Relaxed point defects in Mn3Co8Si5 (Pm-3m)

Each is one defect in a periodic cell, named by the atoms that it adds and removes. Nearby atoms may have rearranged, and its site needn't be the most stable one. Unless it was free, the lattice is the bulk crystal's, which may come from another functional.

One Mn vacancy (Co32Mn11Si20, net moment 61.5 μB), relaxed in r2SCAN:
63
Lattice="5.5709 -5.5709 -5.5709 5.5709 5.5709 -5.5709 5.5709 5.5709 5.5709" pbc="T T T"
Co 9.777 -1.361 -9.776
Mn 8.361 0.011 -8.356
Si 11.142 0.04 -8.356
Co 6.936 -1.365 -6.932
Co 9.777 -1.361 -6.936
Co 6.931 1.359 -6.93
Co 9.786 1.375 -6.946
Co 12.497 1.375 -6.946
Si 5.571 -5.551 -5.551
Mn 8.351 -2.785 -5.56
Si 5.571 -0.02 -5.551
Si 8.356 0 -5.571
Si 11.142 0.02 -5.59
Si 5.571 2.785 -5.566
Mn 8.361 2.785 -5.582
Si 11.142 2.785 -5.611
Mn 13.922 2.785 -5.582
Si 5.571 -2.785 -5.53
Co 4.216 -4.196 -4.196
Co 6.926 -4.196 -4.196
Co 4.216 -1.375 -4.196
Co 6.926 -1.375 -4.196
Co 4.206 1.361 -4.205
Co 6.936 1.361 -4.205
Co 9.777 1.365 -4.21
Co 6.936 4.21 -4.205
Co 9.777 4.205 -4.21
Co 12.506 4.205 -4.21
Si 2.824 -2.785 -2.785
Si 8.318 -2.785 -2.785
Mn 2.791 -0.011 -2.785
Si 5.571 -0.04 -2.785
Mn 8.351 -0.011 -2.785
Si 11.142 0.005 -2.785
Si 2.785 2.785 -2.785
Mn 5.571 2.785 -2.785
Si 8.356 2.785 -2.785
Mn 11.142 2.785 -2.785
Mn 8.351 5.582 -2.785
Si 11.142 5.566 -2.785
Co 1.36 -1.359 -1.359
Co 4.216 -1.375 -1.375
Co 6.926 -1.375 -1.375
Co 1.365 1.365 -1.361
Co 4.206 1.361 -1.365
Co 6.936 1.361 -1.365
Co 9.777 1.365 -1.361
Co 6.936 4.21 -1.365
Co 9.777 4.205 -1.361
Co 9.782 6.93 -1.359
Si 2.785 0 0
Si 5.571 -0.02 -0.02
Si 8.356 0 0
Si 5.571 2.785 -0.005
Mn 8.361 2.785 0.011
Si 8.356 5.571 0
Co 4.211 1.359 1.359
Co 6.931 1.359 1.359
Co 4.211 4.212 1.359
Co 6.931 4.212 1.359
Co 6.936 6.936 1.361
Mn 5.571 2.785 2.785
Co 4.211 4.212 4.212
